Relaxed crystal structures

Cs4MgSb2 (R-3m), relaxed in r2SCAN+rVV10:
{"group": "R-3m", "cell": {"a": 6.598, "c": 30.808}, "sites": [["Mg", "3a", 0, 0, 0], ["Sb", "6c", 0, 0, 0.0857], ["Cs", "6c", 0, 0, 0.2093], ["Cs", "6c", 0, 0, 0.3849]]}

Cs2MgHg2Te4 (Ibam), relaxed in r2SCAN+rVV10:
{"group": "Ibam", "cell": {"a": 6.799, "b": 12.752, "c": 15.687}, "sites": [["Cs", "8j", 0.2148, 0.3761, 0], ["Mg", "4a", 0, 0, 0.25], ["Hg", "8g", 0, 0.3063, 0.25], ["Te", "16k", 0.2149, 0.1289, 0.1401]]}

Cs2MgHg2Te4 (C2/c), relaxed in r2SCAN+rVV10:
{"group": "I2/a", "cell": {"a": 15.696, "b": 12.752, "c": 6.798, "beta": 89.62}, "sites": [["Cs", "8f", -0.0043, 0.3758, 0.2154], ["Mg", "4e", 0.25, 0.0051, 0], ["Hg", "4e", 0.25, 0.3255, 0], ["Hg", "4e", 0.25, 0.7075, 0], ["Te", "8f", 0.1378, 0.131, 0.2154], ["Te", "8f", 0.1423, 0.8744, 0.7832]]}

Cs2MgHgCdTe4 (I222), relaxed in r2SCAN+rVV10:
{"group": "I222", "cell": {"a": 6.694, "b": 13.097, "c": 15.461}, "sites": [["Cs", "8k", 0.2365, 0.3818, 0.7512], ["Hg", "2a", 0, 0, 0], ["Hg", "2c", 0, 0, 0.5], ["Mg", "4g", 0, 0.2645, 0], ["Cd", "4h", 0.5, 0.7712, 0], ["Te", "8k", 0.2258, 0.1321, 0.8899], ["Te", "8k", 0.2343, 0.1329, 0.6077]]}

Rb2MgHgCdTe4 (I222), relaxed in r2SCAN+rVV10:
{"group": "I222", "cell": {"a": 6.62, "b": 12.76, "c": 15.263}, "sites": [["Rb", "8k", 0.24, 0.3799, 0.7512], ["Hg", "2a", 0, 0, 0], ["Hg", "2c", 0, 0, 0.5], ["Mg", "4g", 0, 0.2647, 0], ["Cd", "4h", 0.5, 0.7712, 0], ["Te", "8k", 0.2287, 0.1312, 0.8857], ["Te", "8k", 0.2379, 0.1316, 0.6121]]}

K2MgHgCdTe4 (I222), relaxed in r2SCAN+rVV10:
{"group": "I222", "cell": {"a": 6.607, "b": 12.398, "c": 15.16}, "sites": [["K", "8k", 0.2434, 0.3786, 0.7511], ["Hg", "2a", 0, 0, 0], ["Hg", "2c", 0, 0, 0.5], ["Mg", "4g", 0, 0.2659, 0], ["Cd", "4h", 0.5, 0.7719, 0], ["Te", "8k", 0.2309, 0.1308, 0.8828], ["Te", "8k", 0.2404, 0.1307, 0.6154]]}

Cs2MgHg2Te4 (I222), relaxed in r2SCAN+rVV10:
{"group": "I222", "cell": {"a": 6.674, "b": 13.165, "c": 15.406}, "sites": [["Cs", "8k", 0.2335, 0.3809, 0.7524], ["Hg", "2a", 0, 0, 0], ["Hg", "2c", 0, 0, 0.5], ["Mg", "4g", 0, 0.2653, 0], ["Hg", "4h", 0.5, 0.7795, 0], ["Te", "8k", 0.2225, 0.131, 0.8885], ["Te", "8k", 0.2331, 0.1331, 0.6077]]}

Cs4Mg3Hg3Te8 (I222), relaxed in r2SCAN+rVV10:
{"group": "I222", "cell": {"a": 6.662, "b": 13.055, "c": 15.493}, "sites": [["Cs", "8k", 0.2308, 0.3781, 0.7457], ["Hg", "2a", 0, 0, 0], ["Mg", "2c", 0, 0, 0.5], ["Mg", "4g", 0, 0.2702, 0], ["Hg", "4h", 0.5, 0.7709, 0], ["Te", "8k", 0.2236, 0.1335, 0.8905], ["Te", "8k", 0.2328, 0.1262, 0.6072]]}

Rb4Mg3Hg3Te8 (I222), relaxed in r2SCAN+rVV10:
{"group": "I222", "cell": {"a": 6.534, "b": 12.863, "c": 15.289}, "sites": [["Rb", "8k", 0.2331, 0.3763, 0.7555], ["Mg", "2a", 0, 0, 0], ["Hg", "2c", 0, 0, 0.5], ["Mg", "4g", 0, 0.2661, 0], ["Hg", "4h", 0.5, 0.7822, 0], ["Te", "8k", 0.2192, 0.1267, 0.8862], ["Te", "8k", 0.2349, 0.1323, 0.6119]]}

Rb4Mg3Hg3Te8 (C2), relaxed in r2SCAN+rVV10:
{"group": "I2", "cell": {"a": 6.767, "b": 12.478, "c": 15.331, "beta": 93.66}, "sites": [["Rb", "4c", 0.2228, 0.376, 0.7584], ["Rb", "4c", 0.7625, 0.6169, 0.7518], ["Mg", "2a", 0, -0.0117, 0], ["Hg", "2b", 0.5, 0.51, 0], ["Mg", "2a", 0, 0.2604, 0], ["Mg", "2b", 0.5, 0.2321, 0], ["Hg", "2a", 0, 0.6665, 0], ["Hg", "2b", 0.5, 0.8446, 0], ["Te", "4c", 0.218, 0.1218, 0.8941], ["Te", "4c", 0.2338, 0.8659, 0.1189], ["Te", "4c", 0.7401, 0.6323, 0.1204], ["Te", "4c", 0.7195, 0.3664, 0.8918]]}

Cs4Mg3Hg3Te8 (C2), relaxed in r2SCAN+rVV10:
{"group": "I2", "cell": {"a": 6.752, "b": 12.901, "c": 15.57, "beta": 91.24}, "sites": [["Cs", "4c", 0.2257, 0.376, 0.7565], ["Cs", "4c", 0.7701, 0.6149, 0.7528], ["Mg", "2a", 0, -0.0091, 0], ["Hg", "2b", 0.5, 0.5028, 0], ["Mg", "2a", 0, 0.2577, 0], ["Mg", "2b", 0.5, 0.2297, 0], ["Hg", "2a", 0, 0.6783, 0], ["Hg", "2b", 0.5, 0.8265, 0], ["Te", "4c", 0.2261, 0.1223, 0.8967], ["Te", "4c", 0.217, 0.8646, 0.1136], ["Te", "4c", 0.7215, 0.6317, 0.114], ["Te", "4c", 0.7279, 0.3626, 0.8954]]}

Rb4Mg3Hg3Te8 (P-1), relaxed in r2SCAN+rVV10:
{"group": "P-1", "cell": {"a": 6.787, "b": 24.721, "c": 10.316, "alpha": 53.19, "beta": 73.27, "gamma": 90}, "sites": [["Rb", "2i", 0.7246, 0.0605, 0.505], ["Rb", "2i", 0.2183, 0.1849, 0.5134], ["Rb", "2i", 0.7911, 0.3137, 0.4952], ["Rb", "2i", 0.2972, 0.4409, 0.4866], ["Mg", "2i", 0.7496, 0.008, 0.0006], ["Mg", "2i", 0.2521, 0.1301, 0.0019], ["Mg", "2i", 0.7521, 0.3715, 0.0017], ["Hg", "2i", 0.7503, 0.2058, 0.0028], ["Hg", "2i", 0.2502, 0.2966, 0.0025], ["Hg", "2i", 0.2496, 0.4763, 0.0009], ["Te", "2i", 0.5732, 0.1149, 0.7897], ["Te", "2i", 0.9284, 0.0098, 0.2099], ["Te", "2i", 0.3659, 0.1314, 0.2393], ["Te", "2i", 0.1365, 0.2503, 0.7679], ["Te", "2i", 0.8659, 0.2514, 0.2393], ["Te", "2i", 0.6363, 0.3684, 0.7676], ["Te", "2i", 0.0709, 0.4929, 0.7757], ["Te", "2i", 0.4308, 0.3808, 0.2243]]}
